Relaxed structures: R-3m LiRhO2(0001) on C2/c BiVO4(11-1)

8 cells of LiRhO2(0001) on 2 of BiVO4(11-1), with [10-10] along [101]; the film is strained by +4.2% and −2.6% in the plane and −0.6% along its normal. The learned potential PET-MAD placed the film on the substrate, for up to three pairs of terminations. DFT then relaxed up to 6 Å on each side of the interface, with the rest of the substrate held and the rest of the film rigid, and the same atoms of each slab alone.

The interface (16 Bi, 32 Li, 128 O, 32 Rh and 16 V atoms), relaxed in r2SCAN+rVV10:
224
Lattice="5.1177 0 0 -0.0016 12.6431 0 0 0 50.4" pbc="T T F"
O 0.85 4.453 6.962
O 3.408 10.774 6.962
Bi 5.084 0.012 7.183
Bi 2.524 6.333 7.183
O 4.489 2.168 7.365
O 1.929 8.49 7.365
O 1.833 1.114 7.82
O 4.391 7.436 7.82
V 5.01 3.641 8.031
V 2.45 9.962 8.031
O 3.582 4.681 8.318
O 1.023 11.002 8.318
O 1.437 6.241 9.033
O 3.995 12.562 9.033
V 2.586 0.969 9.32
V 0.026 7.29 9.32
O 0.704 3.413 9.575
O 3.262 9.735 9.575
O 3.255 2.368 10.089
O 0.695 8.69 10.089
O 1.401 0.374 10.351
Bi 2.519 4.568 10.422
O 3.959 6.695 10.351
Bi 5.077 10.89 10.422
Bi 5.099 2.014 11.654
Bi 2.539 8.335 11.654
O 1.248 6.221 11.792
O 3.806 12.543 11.792
O 4.398 4.277 12.006
O 1.838 10.598 12.006
O 1.839 3.327 12.425
O 4.397 9.649 12.425
V 0.003 5.631 12.804
V 2.561 11.953 12.804
O 1.292 0.441 13.083
O 3.85 6.762 13.083
O 3.833 1.874 13.685
O 1.273 8.196 13.685
V 2.562 3.005 13.964
V 0.002 9.327 13.964
O 0.726 5.309 14.342
O 3.284 11.631 14.342
O 3.285 4.359 14.762
O 0.725 10.681 14.762
O 1.291 2.45 14.988
O 3.849 8.772 14.988
Bi 0.003 0.347 15.139
Bi 2.561 6.668 15.139
Bi 0.002 4.034 16.303
Bi 2.56 10.355 16.303
O 3.832 1.93 16.453
O 1.272 8.252 16.453
O 1.838 0.021 16.68
O 4.396 6.343 16.68
O 1.837 5.393 17.1
O 4.395 11.714 17.1
V 2.561 1.375 17.478
V 0.001 7.697 17.478
O 1.29 2.506 17.757
O 3.848 8.828 17.757
O 3.831 3.94 18.359
O 1.271 10.261 18.359
V 2.56 5.071 18.638
V 0 11.393 18.638
O 3.284 1.054 19.016
O 0.724 7.375 19.016
O 0.732 0.112 19.376
O 3.282 6.437 19.385
O 1.291 4.541 19.681
O 3.845 10.868 19.676
Bi 5.106 2.367 19.791
Bi 2.551 8.697 19.81
Bi 0.022 6.066 20.985
Bi 2.618 12.378 20.998
O 3.734 3.984 21.108
O 1.242 10.278 21.183
O 1.827 2.028 21.42
O 4.39 8.388 21.415
O 4.44 1.018 21.633
O 1.846 7.359 21.679
V 2.504 3.436 22.151
V 5.105 9.744 22.209
O 1.145 4.498 22.448
O 3.845 10.884 22.42
O 3.877 5.98 23.137
V 0.059 0.835 23.217
V 2.592 7.126 23.244
O 1.319 12.291 23.232
O 3.254 3.186 23.669
O 0.715 9.495 23.788
O 0.721 2.201 24.078
O 3.252 8.489 24.051
O 3.938 0.401 24.227
O 1.395 6.485 24.237
Bi 5.104 4.351 24.467
Bi 2.5 10.61 24.523
Li 2.509 1.798 24.899
Li 5.07 8.173 25.122
Li 5.006 1.195 25.724
Li 2.38 6.117 25.772
O 4.165 2.815 26.542
O 1.533 4.455 26.525
O 4.129 6.002 26.537
O 1.632 1.243 26.622
O 1.618 10.713 26.648
O 1.561 7.6 26.675
O 4.174 9.155 26.665
O 4.191 12.319 26.718
Rh 0.792 2.839 27.637
Rh 3.325 4.405 27.605
Rh 3.362 1.248 27.696
Rh 0.745 6.008 27.663
Rh 3.336 7.594 27.672
Rh 0.787 9.157 27.708
Rh 3.378 10.739 27.707
Rh 0.818 12.317 27.701
O 0.019 1.274 28.741
O 2.529 2.87 28.713
O 5.049 4.395 28.691
O 2.512 5.96 28.707
O 5.084 7.575 28.763
O 2.558 9.144 28.771
O 5.115 10.758 28.781
O 2.579 12.329 28.777
Li 1.626 1.253 30.004
Li 4.186 2.865 29.98
Li 1.639 4.421 29.966
Li 4.162 6.004 29.986
Li 1.615 7.596 29.997
Li 4.175 9.137 30.008
Li 1.625 10.736 30.008
Li 4.187 12.283 30.011
O 3.258 1.257 31.248
O 0.699 2.837 31.248
O 3.258 4.417 31.248
O 0.699 5.998 31.248
O 3.257 7.578 31.248
O 0.698 9.159 31.248
O 3.257 10.739 31.248
O 0.698 12.319 31.248
Rh 5.01 1.257 32.319
Rh 2.451 2.837 32.319
Rh 5.009 4.418 32.319
Rh 2.45 5.998 32.319
Rh 5.009 7.578 32.319
Rh 2.45 9.159 32.319
Rh 5.008 10.739 32.319
Rh 2.449 12.32 32.319
O 1.643 1.257 33.391
O 4.201 2.837 33.391
O 1.642 4.418 33.391
O 4.201 5.998 33.391
O 1.642 7.578 33.391
O 4.2 9.159 33.391
O 1.641 10.739 33.391
O 4.2 12.32 33.391
Li 3.304 1.256 34.635
Li 0.745 2.837 34.635
Li 3.303 4.417 34.635
Li 0.744 5.997 34.635
Li 3.303 7.578 34.635
Li 0.744 9.158 34.635
Li 3.302 10.739 34.635
Li 0.743 12.319 34.635
O 4.964 1.257 35.879
O 2.405 2.837 35.879
O 4.964 4.417 35.879
O 2.405 5.998 35.879
O 4.963 7.578 35.879
O 2.404 9.159 35.879
O 4.963 10.739 35.879
O 2.404 12.319 35.879
Rh 1.598 1.257 36.95
Rh 4.157 2.837 36.95
Rh 1.597 4.418 36.95
Rh 4.156 5.998 36.95
Rh 1.597 7.578 36.95
Rh 4.156 9.159 36.95
Rh 1.597 10.739 36.95
Rh 4.155 12.32 36.95
O 3.349 1.257 38.022
O 0.789 2.837 38.022
O 3.348 4.418 38.022
O 0.789 5.998 38.022
O 3.348 7.578 38.022
O 0.789 9.159 38.022
O 3.347 10.739 38.022
O 0.788 12.32 38.022
Li 2.438 2.842 39.239
Li 2.437 6.002 39.239
Li 2.437 9.163 39.239
Li 2.436 12.324 39.239
Li 4.978 1.253 39.258
Li 4.977 4.413 39.258
Li 4.977 7.574 39.258
Li 4.976 10.735 39.258
O 1.48 1.256 40.5
O 4.096 2.839 40.473
O 1.48 4.417 40.5
O 4.095 6 40.473
O 1.479 7.578 40.5
O 4.095 9.161 40.473
O 1.479 10.739 40.5
O 4.094 12.321 40.473
Rh 3.251 1.258 41.527
Rh 3.251 4.419 41.527
Rh 3.25 7.58 41.527
Rh 3.25 10.741 41.527
Rh 0.711 2.838 41.587
Rh 0.711 5.999 41.587
Rh 0.71 9.16 41.587
Rh 0.71 12.321 41.587
O 2.475 2.838 42.6
O 2.475 5.999 42.6
O 2.474 9.16 42.6
O 2.474 12.321 42.6
O 4.965 1.257 42.672
O 4.965 4.418 42.672
O 4.964 7.579 42.672
O 4.964 10.739 42.672
Li 4.122 2.839 43.447
Li 4.121 6 43.447
Li 4.121 9.161 43.447
Li 4.12 12.322 43.447

The strained slab of R-3m LiRhO2(0001) alone (32 Li, 64 O and 32 Rh atoms), relaxed in r2SCAN+rVV10:
128
Lattice="5.1177 0 0 -0.0016 12.6431 0 0 0 30.72" pbc="T T F"
Li 5.036 1.252 6.517
Li 5.036 4.412 6.517
Li 5.036 7.573 6.517
Li 5.035 10.734 6.517
O 4.216 2.832 7.312
O 4.216 5.993 7.312
O 4.216 9.153 7.312
O 4.215 12.314 7.311
O 1.589 1.251 7.376
O 1.589 4.412 7.375
O 1.588 7.573 7.376
O 1.588 10.733 7.375
Rh 3.354 1.252 8.389
Rh 0.815 2.832 8.434
Rh 3.353 4.412 8.39
Rh 0.814 5.992 8.434
Rh 3.353 7.573 8.39
Rh 0.814 9.154 8.434
Rh 3.353 10.734 8.39
Rh 0.814 12.314 8.434
O 5.096 1.251 9.491
O 2.581 2.831 9.47
O 5.095 4.412 9.492
O 2.58 5.992 9.47
O 5.095 7.572 9.492
O 2.58 9.153 9.47
O 5.094 10.733 9.492
O 2.58 12.314 9.47
Li 1.619 1.273 10.739
Li 4.203 2.846 10.713
Li 1.616 4.435 10.739
Li 4.201 6.008 10.713
Li 1.615 7.591 10.739
Li 4.201 9.169 10.714
Li 1.615 10.75 10.74
Li 4.201 12.329 10.713
O 3.268 1.25 11.975
O 0.708 2.831 11.975
O 3.267 4.411 11.975
O 0.708 5.992 11.975
O 3.267 7.572 11.975
O 0.708 9.152 11.975
O 3.266 10.733 11.975
O 0.707 12.313 11.975
Rh 5.019 1.25 13.045
Rh 2.46 2.831 13.045
Rh 5.019 4.411 13.045
Rh 2.459 5.992 13.045
Rh 5.018 7.572 13.045
Rh 2.459 9.152 13.045
Rh 5.018 10.733 13.045
Rh 2.459 12.313 13.045
O 1.652 1.251 14.117
O 4.21 2.831 14.117
O 1.651 4.411 14.117
O 4.21 5.992 14.117
O 1.651 7.572 14.117
O 4.21 9.152 14.117
O 1.651 10.733 14.117
O 4.209 12.313 14.117
Li 3.313 1.25 15.361
Li 0.754 2.83 15.361
Li 3.312 4.411 15.361
Li 0.753 5.991 15.361
Li 3.312 7.572 15.361
Li 0.753 9.152 15.361
Li 3.312 10.732 15.361
Li 0.753 12.313 15.361
O 4.973 1.25 16.605
O 2.414 2.831 16.605
O 4.973 4.411 16.605
O 2.414 5.992 16.605
O 4.973 7.572 16.605
O 2.414 9.152 16.605
O 4.972 10.733 16.605
O 2.413 12.313 16.605
Rh 1.607 1.25 17.676
Rh 4.166 2.831 17.676
Rh 1.607 4.411 17.676
Rh 4.165 5.992 17.676
Rh 1.606 7.572 17.676
Rh 4.165 9.152 17.676
Rh 1.606 10.733 17.676
Rh 4.165 12.313 17.676
O 3.358 1.251 18.748
O 0.799 2.831 18.748
O 3.357 4.411 18.748
O 0.798 5.992 18.748
O 3.357 7.572 18.748
O 0.798 9.152 18.748
O 3.357 10.733 18.748
O 0.797 12.313 18.748
Li 4.987 1.247 19.984
Li 2.447 2.835 19.965
Li 4.987 4.407 19.984
Li 2.446 5.996 19.965
Li 4.986 7.568 19.984
Li 2.446 9.157 19.965
Li 4.986 10.729 19.984
Li 2.446 12.318 19.965
O 1.489 1.25 21.226
O 4.105 2.833 21.199
O 1.489 4.411 21.226
O 4.104 5.993 21.199
O 1.488 7.572 21.226
O 4.104 9.154 21.199
O 1.488 10.732 21.226
O 4.104 12.315 21.199
Rh 3.26 1.252 22.253
Rh 0.721 2.832 22.314
Rh 3.26 4.413 22.253
Rh 0.72 5.993 22.314
Rh 3.26 7.574 22.253
Rh 0.72 9.153 22.314
Rh 3.259 10.735 22.253
Rh 0.719 12.314 22.314
O 2.485 2.832 23.326
O 2.484 5.993 23.326
O 2.484 9.154 23.326
O 2.483 12.315 23.326
O 4.974 1.251 23.398
O 4.974 4.411 23.398
O 4.973 7.572 23.398
O 4.973 10.733 23.398
Li 4.131 2.833 24.173
Li 4.13 5.994 24.173
Li 4.13 9.155 24.173
Li 4.13 12.315 24.173
